Relaxed structures from a DFT study of Mo (Im-3m); under a constant hydrostatic pressure of 4 GPa, in tension along [111]

They can include metastable forms, forms that only their symmetry keeps from distorting, and reference structures, such as a clean host or a free molecule. Many lattices were held, and may come from another functional.

The crystal (Mo), relaxed in r2SCAN with its tensile strain held at 1% and its other strains free, under a hydrostatic pressure of 4 GPa:
{"group": "R-3m", "cell": {"a": 4.421, "c": 2.743}, "sites": [["Mo", "3a", 0, 0, 0]]}

The crystal (Mo), relaxed in r2SCAN with its tensile strain held at 2.5% and its other strains free, under a hydrostatic pressure of 4 GPa:
{"group": "R-3m", "cell": {"a": 4.4, "c": 2.784}, "sites": [["Mo", "3a", 0, 0, 0]]}

The crystal (Mo), relaxed in r2SCAN with its tensile strain held at 5% and its other strains free, under a hydrostatic pressure of 4 GPa:
{"group": "R-3m", "cell": {"a": 4.366, "c": 2.852}, "sites": [["Mo", "3a", 0, 0, 0]]}

The crystal (Mo), relaxed in r2SCAN with its tensile strain held at 7.5% and its other strains free, under a hydrostatic pressure of 4 GPa:
{"group": "R-3m", "cell": {"a": 4.334, "c": 2.92}, "sites": [["Mo", "3a", 0, 0, 0]]}

The crystal (Mo), relaxed in r2SCAN with its tensile strain held at 10% and its other strains free, under a hydrostatic pressure of 4 GPa:
{"group": "R-3m", "cell": {"a": 4.302, "c": 2.988}, "sites": [["Mo", "3a", 0, 0, 0]]}

The crystal (Mo), relaxed in r2SCAN with its tensile strain held at 12.5% and its other strains free, under a hydrostatic pressure of 4 GPa:
{"group": "R-3m", "cell": {"a": 4.271, "c": 3.056}, "sites": [["Mo", "3a", 0, 0, 0]]}

The crystal (Mo), relaxed in r2SCAN with its tensile strain held at 15% and its other strains free, under a hydrostatic pressure of 4 GPa:
{"group": "R-3m", "cell": {"a": 4.244, "c": 3.124}, "sites": [["Mo", "3a", 0, 0, 0]]}

The crystal (Mo), relaxed in r2SCAN with its tensile strain held at 17.5% and its other strains free, under a hydrostatic pressure of 4 GPa:
{"group": "R-3m", "cell": {"a": 4.218, "c": 3.191}, "sites": [["Mo", "3a", 0, 0, 0]]}

The crystal (Mo), relaxed in r2SCAN with its tensile strain held at 20% and its other strains free, under a hydrostatic pressure of 4 GPa:
{"group": "R-3m", "cell": {"a": 4.193, "c": 3.259}, "sites": [["Mo", "3a", 0, 0, 0]]}

The crystal (Mo), relaxed in r2SCAN with its tensile strain held at 22.5% and its other strains free, under a hydrostatic pressure of 4 GPa:
{"group": "R-3m", "cell": {"a": 4.168, "c": 3.327}, "sites": [["Mo", "3a", 0, 0, 0]]}

The crystal (Mo), relaxed in r2SCAN with its tensile strain held at 27.5% and its other strains free, under a hydrostatic pressure of 4 GPa:
{"group": "R-3m", "cell": {"a": 4.108, "c": 3.463}, "sites": [["Mo", "3a", 0, 0, 0]]}

The crystal (Mo), relaxed in r2SCAN with its tensile strain held at 25% and its other strains free, under a hydrostatic pressure of 4 GPa:
{"group": "R-3m", "cell": {"a": 4.14, "c": 3.395}, "sites": [["Mo", "3a", 0, 0, 0]]}

The crystal (Mo), relaxed in PBEsol with its tensile strain held at 1% and its other strains free, under a hydrostatic pressure of 4 GPa:
{"group": "R-3m", "cell": {"a": 4.392, "c": 2.725}, "sites": [["Mo", "3a", 0, 0, 0]]}

The crystal (Mo), relaxed in PBEsol with its tensile strain held at 2.5% and its other strains free, under a hydrostatic pressure of 4 GPa:
{"group": "R-3m", "cell": {"a": 4.372, "c": 2.766}, "sites": [["Mo", "3a", 0, 0, 0]]}

The crystal (Mo), relaxed in PBEsol with its tensile strain held at 5% and its other strains free, under a hydrostatic pressure of 4 GPa:
{"group": "R-3m", "cell": {"a": 4.337, "c": 2.833}, "sites": [["Mo", "3a", 0, 0, 0]]}

The crystal (Mo), relaxed in PBEsol with its tensile strain held at 7.5% and its other strains free, under a hydrostatic pressure of 4 GPa:
{"group": "R-3m", "cell": {"a": 4.305, "c": 2.901}, "sites": [["Mo", "3a", 0, 0, 0]]}

The crystal (Mo), relaxed in PBEsol with its tensile strain held at 10% and its other strains free, under a hydrostatic pressure of 4 GPa:
{"group": "R-3m", "cell": {"a": 4.275, "c": 2.968}, "sites": [["Mo", "3a", 0, 0, 0]]}

The crystal (Mo), relaxed in PBEsol with its tensile strain held at 12.5% and its other strains free, under a hydrostatic pressure of 4 GPa:
{"group": "R-3m", "cell": {"a": 4.245, "c": 3.036}, "sites": [["Mo", "3a", 0, 0, 0]]}

The crystal (Mo), relaxed in PBEsol with its tensile strain held at 15% and its other strains free, under a hydrostatic pressure of 4 GPa:
{"group": "R-3m", "cell": {"a": 4.217, "c": 3.103}, "sites": [["Mo", "3a", 0, 0, 0]]}

The crystal (Mo), relaxed in PBEsol with its tensile strain held at 17.5% and its other strains free, under a hydrostatic pressure of 4 GPa:
{"group": "R-3m", "cell": {"a": 4.191, "c": 3.171}, "sites": [["Mo", "3a", 0, 0, 0]]}

The crystal (Mo), relaxed in PBEsol with its tensile strain held at 20% and its other strains free, under a hydrostatic pressure of 4 GPa:
{"group": "R-3m", "cell": {"a": 4.165, "c": 3.238}, "sites": [["Mo", "3a", 0, 0, 0]]}

The crystal (Mo), relaxed in PBEsol with its tensile strain held at 25% and its other strains free, under a hydrostatic pressure of 4 GPa:
{"group": "R-3m", "cell": {"a": 4.107, "c": 3.373}, "sites": [["Mo", "3a", 0, 0, 0]]}

The crystal (Mo), relaxed in PBEsol with its tensile strain held at 22.5% and its other strains free, under a hydrostatic pressure of 4 GPa:
{"group": "R-3m", "cell": {"a": 4.139, "c": 3.306}, "sites": [["Mo", "3a", 0, 0, 0]]}

The crystal (Mo), relaxed in RPBE with its tensile strain held at 1% and its other strains free, under a hydrostatic pressure of 4 GPa:
{"group": "R-3m", "cell": {"a": 4.453, "c": 2.763}, "sites": [["Mo", "3a", 0, 0, 0]]}

The crystal (Mo), relaxed in RPBE with its tensile strain held at 2.5% and its other strains free, under a hydrostatic pressure of 4 GPa:
{"group": "R-3m", "cell": {"a": 4.432, "c": 2.804}, "sites": [["Mo", "3a", 0, 0, 0]]}

The crystal (Mo), relaxed in RPBE with its tensile strain held at 5% and its other strains free, under a hydrostatic pressure of 4 GPa:
{"group": "R-3m", "cell": {"a": 4.398, "c": 2.873}, "sites": [["Mo", "3a", 0, 0, 0]]}

The crystal (Mo), relaxed in RPBE with its tensile strain held at 7.5% and its other strains free, under a hydrostatic pressure of 4 GPa:
{"group": "R-3m", "cell": {"a": 4.366, "c": 2.941}, "sites": [["Mo", "3a", 0, 0, 0]]}

The crystal (Mo), relaxed in RPBE with its tensile strain held at 10% and its other strains free, under a hydrostatic pressure of 4 GPa:
{"group": "R-3m", "cell": {"a": 4.336, "c": 3.009}, "sites": [["Mo", "3a", 0, 0, 0]]}

The crystal (Mo), relaxed in RPBE with its tensile strain held at 12.5% and its other strains free, under a hydrostatic pressure of 4 GPa:
{"group": "R-3m", "cell": {"a": 4.306, "c": 3.078}, "sites": [["Mo", "3a", 0, 0, 0]]}

The crystal (Mo), relaxed in RPBE with its tensile strain held at 15% and its other strains free, under a hydrostatic pressure of 4 GPa:
{"group": "R-3m", "cell": {"a": 4.278, "c": 3.146}, "sites": [["Mo", "3a", 0, 0, 0]]}

The crystal (Mo), relaxed in RPBE with its tensile strain held at 17.5% and its other strains free, under a hydrostatic pressure of 4 GPa:
{"group": "R-3m", "cell": {"a": 4.253, "c": 3.215}, "sites": [["Mo", "3a", 0, 0, 0]]}

The crystal (Mo), relaxed in RPBE with its tensile strain held at 20% and its other strains free, under a hydrostatic pressure of 4 GPa:
{"group": "R-3m", "cell": {"a": 4.228, "c": 3.283}, "sites": [["Mo", "3a", 0, 0, 0]]}

The crystal (Mo), relaxed in RPBE with its tensile strain held at 25% and its other strains free, under a hydrostatic pressure of 4 GPa:
{"group": "R-3m", "cell": {"a": 4.172, "c": 3.42}, "sites": [["Mo", "3a", 0, 0, 0]]}

The crystal (Mo), relaxed in RPBE with its tensile strain held at 27.5% and its other strains free, under a hydrostatic pressure of 4 GPa:
{"group": "R-3m", "cell": {"a": 4.14, "c": 3.488}, "sites": [["Mo", "3a", 0, 0, 0]]}

The crystal (Mo), relaxed in RPBE with its tensile strain held at 22.5% and its other strains free, under a hydrostatic pressure of 4 GPa:
{"group": "R-3m", "cell": {"a": 4.201, "c": 3.351}, "sites": [["Mo", "3a", 0, 0, 0]]}
